Relaxed structures from a DFT study of these cases:
- (cyclopentadienyl)tris(dimethylamido)hafnium adsorbed on a full inhibitor layer of trichloro(propyl)silane (bound by Si(nPr)Cl3 + H* → SiC3H7Cl2* + HCl; 2.5 per nm²) on amorphous HfO2 with 6.7 OH per nm²
- the reaction O-H* + HfCp(NMe2)3 → O-Hf(C5H5)(NMe2)2* + HNMe2 (HfCp(NMe2)3 = (cyclopentadienyl)tris(dimethylamido)hafnium) at a full inhibitor layer of trichloro(propyl)silane (bound by Si(nPr)Cl3 + H* → SiC3H7Cl2* + HCl; 2.5 per nm²) on amorphous HfO2 with 6.7 OH per nm²
- the reaction O-[C3H7Cl2Si]* + HfCp(NMe2)3 → O-Hf(C5H5)(NMe2)2* + [C3H7Cl2Si]NMe2 (HfCp(NMe2)3 = (cyclopentadienyl)tris(dimethylamido)hafnium) at a full inhibitor layer of trichloro(propyl)silane (bound by Si(nPr)Cl3 + H* → SiC3H7Cl2* + HCl; 2.5 per nm²) on amorphous HfO2 with 6.7 OH per nm²
- (cyclopentadienyl)tris(dimethylamido)hafnium adsorbed on a full inhibitor layer of trichloro(propyl)silane (bound by Si(nPr)Cl3 + H* → SiC3H7Cl2* + HCl; 2.5 per nm²), less one molecule per cell, on amorphous HfO2 with 6.7 OH per nm²
- the reaction O-H* + HfCp(NMe2)3 → O-Hf(C5H5)(NMe2)2* + HNMe2 (HfCp(NMe2)3 = (cyclopentadienyl)tris(dimethylamido)hafnium) at a full inhibitor layer of trichloro(propyl)silane (bound by Si(nPr)Cl3 + H* → SiC3H7Cl2* + HCl; 2.5 per nm²), less one molecule per cell, on amorphous HfO2 with 6.7 OH per nm²
- the reaction O-[C3H7Cl2Si]* + HfCp(NMe2)3 → O-Hf(C5H5)(NMe2)2* + [C3H7Cl2Si]NMe2* (HfCp(NMe2)3 = (cyclopentadienyl)tris(dimethylamido)hafnium) at a full inhibitor layer of trichloro(propyl)silane (bound by Si(nPr)Cl3 + H* → SiC3H7Cl2* + HCl; 2.5 per nm²), less one molecule per cell, on amorphous HfO2 with 6.7 OH per nm²

They can include metastable forms and reference structures, such as a clean host or a free molecule. Learned potentials proposed many of the starting structures, and made any amorphous part.

A slab (C6Cl4H26Hf28O63Si2), relaxed in r2SCAN+rVV10 with the first 49 atoms held:
129
Lattice="11.0452 0 0 -0.3012 10.8186 0 0 0 30" pbc="T T F"
H 3.936 6.808 6
O 4.147 7.473 6.655
H 0.503 1.544 7.021
H 2.618 3.776 7.005
O 1.034 0.885 7.479
O 1.971 3.436 7.627
H 6.892 8.544 7.691
O 1.544 9.102 7.87
O 9.528 8.735 8.066
Hf 3.057 7.979 8.209
H 4.377 10.627 8.22
O 2.018 6.307 8.3
O 4.565 9.685 8.312
O 6.901 8.257 8.61
Hf -0.088 9.996 8.559
O 10.165 4.413 8.75
Hf 2.333 1.742 8.914
O 4.261 1.958 8.916
Hf 1.026 4.792 8.981
H 6.879 6.044 8.958
O 9.872 0.572 9.287
O 6.962 5.309 9.578
O 7.571 2.533 9.751
Hf 8.725 8.243 9.782
O 1.72 0.124 9.932
Hf 5.617 9.168 10.042
O 1.548 3.061 10.13
Hf 8.717 4.309 10.109
O 3.958 7.954 10.117
Hf 5.618 2.347 10.356
O 9.403 6.454 10.389
O 10.53 9.066 10.431
O 5.564 0.263 10.567
Hf 8.797 1.012 10.78
O 7.66 9.826 10.836
O 0.983 5.385 10.872
O 5.046 4.194 10.951
O 6.887 7.56 10.973
O 9.74 2.813 11.216
Hf 6.206 5.764 11.69
O 1.466 8.172 11.661
Hf 0.733 10.249 11.7
Hf -0.152 6.857 11.828
Hf 0.517 3.438 11.92
O 7.726 4.499 11.956
O 4.279 2.079 12.061
O 6.846 1.814 12.203
Hf 3.387 7.977 12.179
O 5.192 9.052 12.168
O 9.953 0.161 12.267
O 0.979 1.476 12.335
O 4.178 6.117 12.33
Hf 5.154 0.303 12.645
O 10.299 5.039 12.6
O 2.794 10.181 12.559
Hf 7.387 8.704 12.742
Hf 4.027 4 12.773
O 9.412 8.101 12.775
O 2.086 3.876 13.149
O 6.773 6.883 13.473
O 6.681 10.459 13.501
Hf 7.489 3.136 13.609
O 5.782 4.264 13.594
O 0.458 9.903 13.724
O 0.386 6.879 13.915
Hf 10.787 1.064 13.985
O -0.069 3.15 14.227
O 3.022 8.112 14.237
O 8.862 1.726 14.263
O 4.411 0.15 14.557
Hf 10.213 5.155 14.585
Hf 10.152 8.596 14.729
O 8.278 4.696 14.794
O 7.973 8.785 14.819
Hf 2.241 10.089 14.753
H 5.78 4.925 14.853
O 3.205 5.198 14.983
Hf 7.917 0.136 15.148
O 1.588 1.217 15.054
O 6.559 1.873 15.071
Hf 1.865 3.327 15.146
O 3.911 2.867 15.243
Hf 7.398 6.728 15.397
Hf 1.93 6.796 15.357
O 9.647 10.523 15.393
O 9.455 6.857 15.604
O 0.751 5.045 15.808
O 5.844 5.372 15.781
O 1.02 8.626 15.86
Hf 4.949 1.35 16.087
O 6.344 7.896 16.677
O 6.21 10.688 16.673
Hf 4.202 4.688 16.757
O 3.048 10.775 16.846
H 6.105 9.719 16.851
O 2.963 6.428 17.145
H 0.259 1.352 17.154
O 2.387 3.583 17.218
H 5.684 7.446 17.217
O 5.132 2.887 17.515
H 1.709 4.128 17.634
H 0.17 9.795 17.815
H 3.067 6.984 17.927
H 9.236 0.094 17.956
Cl 8.101 5.476 18.11
C 0.104 1.079 18.2
H 9.11 1.852 18.18
Si 2.385 10.595 18.309
H 5.459 2.874 18.423
O 5.082 5.54 18.425
C 9.657 0.954 18.484
C 0.542 10.584 18.476
H 0.531 1.885 18.804
Cl 3.09 8.823 19.17
Si 6.387 5.513 19.326
H 7.668 8.297 19.304
H 5.937 8.517 19.251
H 9.467 0.8 19.549
H 0.346 10.254 19.504
Cl 3.452 1.2 19.593
C 6.767 8.291 19.924
Cl 6.476 3.716 20.373
C 6.574 6.897 20.535
H 6.984 10.361 20.53
C 6.854 9.378 20.986
H 7.411 6.654 21.198
H 5.674 6.881 21.164
H 5.944 9.408 21.589
H 7.696 9.204 21.661

A slab (C17Cl4H49Hf29N3O63Si2), relaxed in r2SCAN+rVV10 with the first 49 atoms held:
167
Lattice="11.0452 0 0 -0.3012 10.8186 0 0 0 32.5" pbc="T T F"
H 3.936 6.808 6
O 4.147 7.473 6.655
H 0.503 1.544 7.021
H 2.618 3.776 7.005
O 1.034 0.885 7.479
O 1.971 3.436 7.627
H 6.892 8.544 7.691
O 1.544 9.102 7.869
O 9.528 8.735 8.066
Hf 3.057 7.979 8.209
H 4.377 10.627 8.22
O 2.018 6.307 8.3
O 4.565 9.685 8.312
O 6.901 8.257 8.61
Hf -0.088 9.996 8.559
O 10.165 4.413 8.75
Hf 2.333 1.742 8.914
O 4.261 1.958 8.916
Hf 1.026 4.792 8.981
H 6.879 6.044 8.958
O 9.872 0.572 9.287
O 6.962 5.309 9.578
O 7.571 2.533 9.751
Hf 8.725 8.243 9.782
O 1.72 0.124 9.932
Hf 5.617 9.168 10.042
O 1.548 3.061 10.13
Hf 8.717 4.309 10.109
O 3.958 7.954 10.117
Hf 5.618 2.347 10.356
O 9.403 6.454 10.389
O 10.53 9.066 10.431
O 5.564 0.263 10.567
Hf 8.797 1.012 10.78
O 7.66 9.826 10.836
O 0.983 5.385 10.872
O 5.046 4.194 10.951
O 6.887 7.56 10.973
O 9.74 2.813 11.216
Hf 6.206 5.764 11.69
O 1.466 8.172 11.661
Hf 0.733 10.249 11.7
Hf -0.152 6.857 11.828
Hf 0.517 3.438 11.92
O 7.726 4.499 11.956
O 4.279 2.079 12.061
O 6.846 1.814 12.203
Hf 3.387 7.977 12.179
O 5.192 9.052 12.168
O 9.99 0.19 12.239
O 1.016 1.516 12.37
O 4.17 6.134 12.386
O 2.776 10.187 12.549
Hf 5.19 0.315 12.627
O 10.29 5.044 12.604
O 9.37 8.131 12.745
Hf 4.035 3.922 12.796
Hf 7.357 8.689 12.759
O 2.084 4.103 13.238
O 6.779 6.856 13.478
O 6.682 10.47 13.495
Hf 7.47 3.192 13.606
O 5.791 4.339 13.584
O 0.431 9.91 13.724
O 0.327 6.952 13.904
Hf 10.745 1.071 13.982
O 8.821 1.724 14.241
O 2.969 8.137 14.241
O -0.085 3.144 14.251
O 4.389 0.216 14.493
Hf 10.243 5.167 14.577
Hf 10.061 8.602 14.698
Hf 2.246 10.136 14.698
O 3.888 2.953 14.799
O 8.292 4.673 14.834
O 7.933 8.787 14.84
O 1.542 1.187 15.093
O 6.528 1.955 15.056
Hf 7.868 0.158 15.156
Hf 1.884 3.227 15.194
H 5.689 4.696 15.266
Hf 7.272 6.656 15.416
Hf 1.84 6.983 15.439
O 9.599 10.543 15.378
O 9.395 6.847 15.559
O 0.921 5.106 15.65
O 0.946 8.681 15.916
Hf 4.863 1.523 15.964
O 5.801 5.198 16.108
O 5.924 7.902 16.281
H 5.067 7.496 16.483
O 3.273 6.294 16.597
O 6.065 10.764 16.589
H 5.83 9.809 16.668
O 3.081 10.79 16.723
O 2.59 3.504 17.029
H 0.743 0.697 17.337
Hf 4.132 4.763 17.481
O 5.164 2.798 17.616
H 10.87 5.929 17.613
H 10.017 3.77 17.693
H 9.428 0.518 17.75
H 10.647 9.234 17.853
Cl 8.17 6.685 18.164
Si 2.421 10.507 18.167
C 0.956 0.233 18.307
H 1.236 4.076 18.288
H 4.959 2.389 18.471
H 1.28 6.367 18.539
C 0.323 5.855 18.583
H 8.425 9.937 18.578
C 10.607 10.022 18.608
C 9.229 10.676 18.616
C 10.341 3.693 18.741
Cl 2.726 8.54 18.693
O 5.367 5.785 18.822
H 0.937 1.04 19.048
H 10.488 2.649 19.001
N 0.541 4.446 18.956
H 6.054 8.942 19.084
H 10.731 6.339 19.32
H 9.544 4.103 19.362
O 3.158 4.736 19.437
H 9.38 0.469 19.51
Si 6.53 6.619 19.476
Cl 3.887 0.67 19.58
H -0.252 9.534 19.572
H 3.839 5.266 19.879
C 6.141 8.348 20.003
H 7.046 0.219 20.35
H 4.963 3.551 20.435
H 5.134 8.343 20.437
H 1.272 7.401 20.569
H 8.147 8.936 20.574
Hf 1.769 4.195 21.037
C 7.13 8.995 20.977
H 0.122 0.599 21.072
Cl 7.341 5.605 21.099
H 9.449 2.202 21.204
C 6.774 10.447 21.269
H 1.817 1.04 21.36
C 4.785 3.16 21.436
C 1.326 6.724 21.405
H 5.235 2.157 21.49
N 0.459 2.647 21.472
C 0.791 1.246 21.657
H 9.78 3.859 21.7
H 10.262 6.057 21.66
H 5.786 10.516 21.731
C 10.108 2.828 21.826
N 3.377 3.121 21.765
H 7.798 0.089 21.947
H 3.491 6.778 21.918
H 7.147 8.424 21.909
C 0.249 6.01 21.976
H 5.346 3.791 22.142
C 2.497 6.404 22.121
H 0.668 0.942 22.709
H 9.92 2.537 22.872
H 3.552 1.455 23.055
C 3.249 2.513 23.08
C 0.759 5.255 23.063
C 2.147 5.5 23.151
H 2.223 2.554 23.446
H 0.189 4.605 23.708
H 3.896 3.012 23.819
H 2.825 5.063 23.865

A slab (C15Cl4H42Hf29N2O63Si2), relaxed in r2SCAN+rVV10 with the first 49 atoms held:
157
Lattice="11.0452 0 0 -0.3012 10.8186 0 0 0 32.5" pbc="T T F"
H 3.936 6.808 6
O 4.147 7.473 6.655
H 0.503 1.544 7.021
H 2.618 3.776 7.005
O 1.034 0.885 7.479
O 1.971 3.436 7.627
H 6.892 8.544 7.691
O 1.544 9.102 7.869
O 9.528 8.735 8.066
Hf 3.057 7.979 8.209
H 4.377 10.627 8.22
O 2.018 6.307 8.3
O 4.565 9.685 8.312
O 6.901 8.257 8.61
Hf -0.088 9.996 8.559
O 10.165 4.413 8.75
Hf 2.333 1.742 8.914
O 4.261 1.958 8.916
Hf 1.026 4.792 8.981
H 6.879 6.044 8.958
O 9.872 0.572 9.287
O 6.962 5.309 9.578
O 7.571 2.533 9.751
Hf 8.725 8.243 9.782
O 1.72 0.124 9.932
Hf 5.617 9.168 10.042
O 1.548 3.061 10.13
Hf 8.717 4.309 10.109
O 3.958 7.954 10.117
Hf 5.618 2.347 10.356
O 9.403 6.454 10.389
O 10.53 9.066 10.431
O 5.564 0.263 10.567
Hf 8.797 1.012 10.78
O 7.66 9.826 10.836
O 0.983 5.385 10.872
O 5.046 4.194 10.951
O 6.887 7.56 10.973
O 9.74 2.813 11.216
Hf 6.206 5.764 11.69
O 1.466 8.172 11.661
Hf 0.733 10.249 11.7
Hf -0.152 6.857 11.828
Hf 0.517 3.438 11.92
O 7.726 4.499 11.956
O 4.279 2.079 12.061
O 6.846 1.814 12.203
Hf 3.387 7.977 12.179
O 5.192 9.052 12.168
O 9.972 0.186 12.256
O 1.007 1.507 12.371
O 4.156 6.142 12.371
Hf 5.178 0.327 12.643
O 10.3 5.044 12.622
O 2.774 10.185 12.557
Hf 4.017 3.94 12.764
O 9.393 8.114 12.771
Hf 7.368 8.701 12.757
O 2.057 4.119 13.229
O 6.77 6.884 13.487
O 6.666 10.466 13.509
Hf 7.424 3.182 13.625
O 5.78 4.39 13.555
O 0.424 9.904 13.736
O 0.363 6.905 13.931
Hf 10.726 1.063 13.993
O -0.07 3.128 14.246
O 2.974 8.133 14.249
O 8.802 1.741 14.278
O 4.371 0.267 14.505
O 3.882 2.95 14.612
Hf 10.27 5.13 14.602
Hf 10.075 8.61 14.729
Hf 2.26 10.123 14.695
O 8.32 4.673 14.826
O 7.947 8.785 14.831
O 6.45 1.968 15.035
O 1.545 1.187 15.084
Hf 1.923 3.202 15.145
Hf 7.815 0.191 15.171
H 5.729 4.82 15.156
Hf 7.357 6.679 15.4
Hf 1.846 6.944 15.418
O 9.576 10.552 15.399
O 9.438 6.842 15.615
O 0.94 5.019 15.73
O 0.953 8.647 15.928
Hf 4.701 1.614 16.018
O 5.891 5.253 16.038
O 3.313 6.025 16.368
O 6.357 0.057 16.646
O 6.24 7.874 16.588
O 3.078 10.714 16.687
O 3.079 3.01 16.89
H 5.431 7.469 16.923
H 5.864 9.947 16.877
H 6.506 3.134 17.28
H 0.733 0.274 17.445
O 5.576 2.943 17.443
Hf 4.266 4.654 17.362
H 0.686 3.352 17.622
H 10.029 3.858 17.622
H 10.448 2.131 17.73
H 9.216 10.405 17.812
C 10.747 3.14 18.05
Si 2.553 10.362 18.168
H 0.055 8.731 18.254
C 0.763 10.748 18.433
Cl 8.241 6.083 18.521
Cl 2.949 8.353 18.547
O 5.248 5.756 18.779
C 9.426 9.959 18.788
H 8.794 9.077 18.893
C -0.142 9.601 18.887
H 0.986 0.791 19.106
O 2.893 4.718 19.116
H 6.401 8.701 19.208
Cl 4.123 0.551 19.443
N 10.809 3.238 19.495
H 3.328 5.48 19.529
Si 6.466 6.335 19.609
H 9.136 10.677 19.557
H 8.732 3.561 19.749
H 0.518 7.121 19.817
H 9.251 1.873 19.866
H 0.105 9.311 19.913
C 9.537 2.905 20.104
C 6.285 8.101 20.12
Hf 1.368 4.094 20.382
H 5.235 8.227 20.415
H 7.045 10.695 20.633
C 0.658 6.515 20.699
H 9.705 5.582 20.985
H 8.25 8.473 20.95
H 9.585 2.992 21.191
H 2.793 6.89 21.222
C 7.201 8.614 21.231
H 0.512 1.219 21.328
Cl 6.729 5.173 21.311
C 10.726 5.701 21.313
N 2.154 2.525 21.386
C 1.863 6.379 21.432
C 6.939 10.085 21.534
H 2.074 0.431 21.615
H 3.959 3.576 21.695
C 1.474 1.327 21.831
H 4.079 1.831 21.896
H 5.919 10.228 21.899
C 3.424 2.696 22.066
H 7.05 8.018 22.136
H 7.627 10.469 22.29
C 0.289 5.036 22.404
C 1.639 5.465 22.483
H 1.293 1.344 22.917
H 10.856 4.335 23.073
H 3.298 2.807 23.155
H 2.366 5.139 23.211

A slab (C17Cl4H49Hf29N3O63Si2), relaxed in r2SCAN+rVV10 with the first 49 atoms held:
167
Lattice="11.0452 0 0 -0.3012 10.8186 0 0 0 32.5" pbc="T T F"
H 3.936 6.808 6
O 4.147 7.473 6.655
H 0.503 1.544 7.021
H 2.618 3.776 7.005
O 1.034 0.885 7.479
O 1.971 3.436 7.627
H 6.892 8.544 7.691
O 1.544 9.102 7.869
O 9.528 8.735 8.066
Hf 3.057 7.979 8.209
H 4.377 10.627 8.22
O 2.018 6.307 8.3
O 4.565 9.685 8.312
O 6.901 8.257 8.61
Hf -0.088 9.996 8.559
O 10.165 4.413 8.75
Hf 2.333 1.742 8.914
O 4.261 1.958 8.916
Hf 1.026 4.792 8.981
H 6.879 6.044 8.958
O 9.872 0.572 9.287
O 6.962 5.309 9.578
O 7.571 2.533 9.751
Hf 8.725 8.243 9.782
O 1.72 0.124 9.932
Hf 5.617 9.168 10.042
O 1.548 3.061 10.13
Hf 8.717 4.309 10.109
O 3.958 7.954 10.117
Hf 5.618 2.347 10.356
O 9.403 6.454 10.389
O 10.53 9.066 10.431
O 5.564 0.263 10.567
Hf 8.797 1.012 10.78
O 7.66 9.826 10.836
O 0.983 5.385 10.872
O 5.046 4.194 10.951
O 6.887 7.56 10.973
O 9.74 2.813 11.216
Hf 6.206 5.764 11.69
O 1.466 8.172 11.661
Hf 0.733 10.249 11.7
Hf -0.152 6.857 11.828
Hf 0.517 3.438 11.92
O 7.726 4.499 11.956
O 4.279 2.079 12.061
O 6.846 1.814 12.203
Hf 3.387 7.977 12.179
O 5.192 9.052 12.168
O 9.961 0.192 12.264
O 0.997 1.496 12.349
O 4.187 6.145 12.368
O 10.303 5.047 12.59
O 2.783 10.2 12.586
Hf 5.168 0.317 12.667
Hf 4.054 3.947 12.825
O 9.389 8.122 12.822
Hf 7.362 8.662 12.786
O 2.066 4.081 13.154
O 6.8 6.847 13.51
O 6.707 10.447 13.503
Hf 7.419 3.187 13.563
O 5.791 4.363 13.617
O 0.425 9.916 13.721
O 0.406 6.873 13.912
Hf 10.757 1.08 13.982
O -0.043 3.16 14.196
O 8.834 1.799 14.319
O 3.006 8.104 14.253
O 4.46 0.067 14.603
O 8.314 4.764 14.63
Hf 10.288 5.155 14.577
O 3.822 2.75 14.681
Hf 10.136 8.616 14.749
Hf 2.235 10.106 14.734
O 6.426 1.883 14.893
O 1.541 1.225 15.042
O 7.876 8.722 14.965
Hf 1.89 3.35 15.077
Hf 7.846 0.239 15.151
H 5.047 6.112 15.229
O 3.23 5.221 15.273
Hf 7.525 6.476 15.417
Hf 1.907 6.833 15.393
O 9.56 10.534 15.374
O 9.538 6.839 15.594
O 0.795 5.019 15.836
Hf 4.8 1.576 15.947
O 0.966 8.67 15.851
O 5.556 6.118 16.066
H 7.584 8.58 16.636
O 3.223 0.073 16.785
O 6.556 0.283 16.781
O 2.762 3.292 17.068
O 5.386 3.287 17.123
Hf 4.106 4.972 17.143
H 6.336 3.531 17.204
O 2.894 6.79 17.23
H 11.015 0.181 17.312
H 0.606 1.792 17.277
O 7.438 7.84 17.279
Cl 8.024 4.815 17.453
H 6.337 10.551 17.601
H 4.972 8.54 17.744
C 0.559 0.894 17.901
H 2.383 3.095 17.933
H 2.743 7.322 18.019
Si 2.25 0.169 18.065
H 9.412 2.522 18.325
H 8.885 0.853 18.54
H 4.368 9.964 18.586
C 4.976 9.073 18.697
H 9.57 9.39 18.725
H 1.283 5.594 18.912
Si 7.485 8.209 18.896
C 9.47 1.66 18.995
H 0.04 4.34 19.018
Cl 1.694 9.177 19.041
N 6.344 9.489 19.046
O 3.899 5.093 19.086
H 9.783 7.709 19.117
C 10.913 1.226 19.222
C 9.214 8.604 19.406
Cl 3.288 1.324 19.459
H 4.525 8.436 19.463
C 0.584 5.102 19.594
H 0.424 2.023 19.725
H 10.95 0.366 19.896
H 8.975 1.942 19.928
H -0.163 5.851 19.9
Cl 6.747 6.571 19.88
H 6.063 0.444 19.997
C 6.361 10.374 20.212
H 7.378 10.699 20.421
N 1.268 4.526 20.748
H 5.278 2.727 20.902
Hf 3.217 5.09 20.928
C 9.549 8.983 20.857
H 10.634 9.087 20.924
H 10.612 3.338 21.137
H 5.946 9.896 21.106
H 9.144 9.972 21.089
N 2.896 7.049 21.501
H 4.924 7.621 21.605
H 3.768 8.965 21.585
C 4.793 3.291 21.685
C 0.3 3.96 21.664
H 0.8 6.906 21.672
H 9.364 6.97 21.656
C 9.08 7.993 21.916
H 1.458 8.538 21.884
H 6.196 4.995 21.984
C 3.94 7.941 21.954
H 7.995 8.005 22.035
H 2.93 2.139 22.087
C 1.637 7.471 22.081
C 5.274 4.5 22.247
H 10.774 4.747 22.182
C 3.559 2.987 22.306
H 0.784 3.344 22.421
H 9.527 8.231 22.883
H 3.977 8.005 23.056
C 4.343 4.934 23.218
H 1.627 7.348 23.179
C 3.284 4.005 23.252
H 4.42 5.83 23.814
H 2.411 4.068 23.885

A slab (C17Cl4H49Hf29N3O63Si2), relaxed in r2SCAN+rVV10 with the first 49 atoms held:
167
Lattice="11.0452 0 0 -0.3012 10.8186 0 0 0 32.5" pbc="T T F"
H 3.936 6.808 6
O 4.147 7.473 6.655
H 0.503 1.544 7.021
H 2.618 3.776 7.005
O 1.034 0.885 7.479
O 1.971 3.436 7.627
H 6.892 8.544 7.691
O 1.544 9.102 7.869
O 9.528 8.735 8.066
Hf 3.057 7.979 8.209
H 4.377 10.627 8.22
O 2.018 6.307 8.3
O 4.565 9.685 8.312
O 6.901 8.257 8.61
Hf -0.088 9.996 8.559
O 10.165 4.413 8.75
Hf 2.333 1.742 8.914
O 4.261 1.958 8.916
Hf 1.026 4.792 8.981
H 6.879 6.044 8.958
O 9.872 0.572 9.287
O 6.962 5.309 9.578
O 7.571 2.533 9.751
Hf 8.725 8.243 9.782
O 1.72 0.124 9.932
Hf 5.617 9.168 10.042
O 1.548 3.061 10.13
Hf 8.717 4.309 10.109
O 3.958 7.954 10.117
Hf 5.618 2.347 10.356
O 9.403 6.454 10.389
O 10.53 9.066 10.431
O 5.564 0.263 10.567
Hf 8.797 1.012 10.78
O 7.66 9.826 10.836
O 0.983 5.385 10.872
O 5.046 4.194 10.951
O 6.887 7.56 10.973
O 9.74 2.813 11.216
Hf 6.206 5.764 11.69
O 1.466 8.172 11.661
Hf 0.733 10.249 11.7
Hf -0.152 6.857 11.828
Hf 0.517 3.438 11.92
O 7.726 4.499 11.956
O 4.279 2.079 12.061
O 6.846 1.814 12.203
Hf 3.387 7.977 12.179
O 5.192 9.052 12.168
O 9.959 0.19 12.267
O 0.993 1.496 12.345
O 4.188 6.141 12.371
Hf 5.168 0.311 12.648
O 10.283 5.041 12.59
O 2.784 10.195 12.57
Hf 4.05 3.944 12.821
O 9.399 8.121 12.806
Hf 7.377 8.68 12.767
O 2.065 4.078 13.155
O 6.798 6.862 13.485
O 6.709 10.461 13.5
Hf 7.428 3.188 13.585
O 5.79 4.358 13.617
O 0.431 9.919 13.721
O 0.405 6.864 13.9
Hf 10.765 1.076 13.986
O -0.045 3.157 14.2
O 3.009 8.107 14.245
O 8.833 1.775 14.314
O 4.465 0.098 14.564
Hf 10.263 5.149 14.575
O 3.833 2.758 14.693
Hf 10.148 8.619 14.747
Hf 2.248 10.099 14.724
O 8.288 4.734 14.775
O 7.884 8.725 14.918
O 1.566 1.224 15.035
O 6.479 1.902 14.994
Hf 1.894 3.361 15.086
Hf 7.853 0.2 15.159
H 5.173 5.738 15.17
O 3.213 5.199 15.285
Hf 7.505 6.604 15.392
Hf 1.911 6.82 15.373
O 9.571 10.529 15.381
O 9.536 6.839 15.579
O 0.77 5.02 15.831
O 0.964 8.654 15.842
Hf 4.791 1.563 15.948
O 5.6 5.956 16.027
O 3.009 10.772 16.737
O 6.468 0.152 16.753
O 2.748 3.316 17.102
H 0.917 1.691 17.193
O 5.345 3.268 17.172
Hf 4.085 4.992 17.195
O 2.893 6.805 17.204
H 7.654 8.535 17.236
H 6.289 3.457 17.261
O 7.398 7.609 17.307
H 5.918 10.218 17.303
H 0.187 0.153 17.39
Cl 7.954 5.064 17.731
C 0.808 0.887 17.92
H 5.32 8.083 17.864
H 9.839 2.726 18.027
H 2.342 3.111 17.952
H 2.744 7.379 17.964
H 9.956 7.686 18.033
Si 2.459 0.088 18.101
H 9.15 1.139 18.373
H 8.281 9.697 18.648
H 0.399 4.126 18.689
C 9.764 1.943 18.788
H 10.004 9.922 18.781
H 1.352 5.597 18.872
C 5.319 8.284 18.932
Si 7.823 6.919 18.955
C 9.439 7.862 18.984
O 3.949 5.208 19.129
Cl 1.872 9.139 19.122
H 5.336 9.374 19.107
C 0.104 1.422 19.161
C 9.174 9.357 19.196
Cl 3.712 1.189 19.33
H 4.369 7.931 19.342
C 0.696 4.903 19.406
H 0.712 2.218 19.598
H 9.226 2.374 19.634
N 6.411 7.628 19.637
H 10.823 5.441 19.662
H 10.102 7.512 19.773
H 0.029 0.656 19.935
N 1.342 4.351 20.596
Cl 8.289 5.591 20.685
C 8.996 9.713 20.666
H 5.348 2.813 20.821
H 8.74 10.765 20.802
H 10.606 3.274 21
Hf 3.202 5.075 20.984
H 0.614 6.743 21.005
C 6.089 7.657 21.049
H 8.209 9.116 21.125
H 9.92 9.513 21.215
H 5.236 7.001 21.252
H 5.786 8.671 21.337
C 0.359 3.807 21.523
C 4.814 3.287 21.63
H 1.042 8.339 21.624
H 6.917 7.345 21.674
N 2.591 6.906 21.763
C 1.177 7.259 21.777
H 2.968 2.057 21.852
H 10.915 4.603 22.098
H 6.164 4.975 22.129
C 3.569 2.892 22.176
H 0.824 3.113 22.222
C 5.246 4.443 22.324
H 3.203 8.828 22.396
H 0.711 7.021 22.747
C 3.241 7.778 22.725
H 4.284 7.523 22.889
C 3.235 3.804 23.204
C 4.27 4.758 23.295
H 2.733 7.734 23.702
H 2.341 3.787 23.809
H 4.302 5.584 23.987
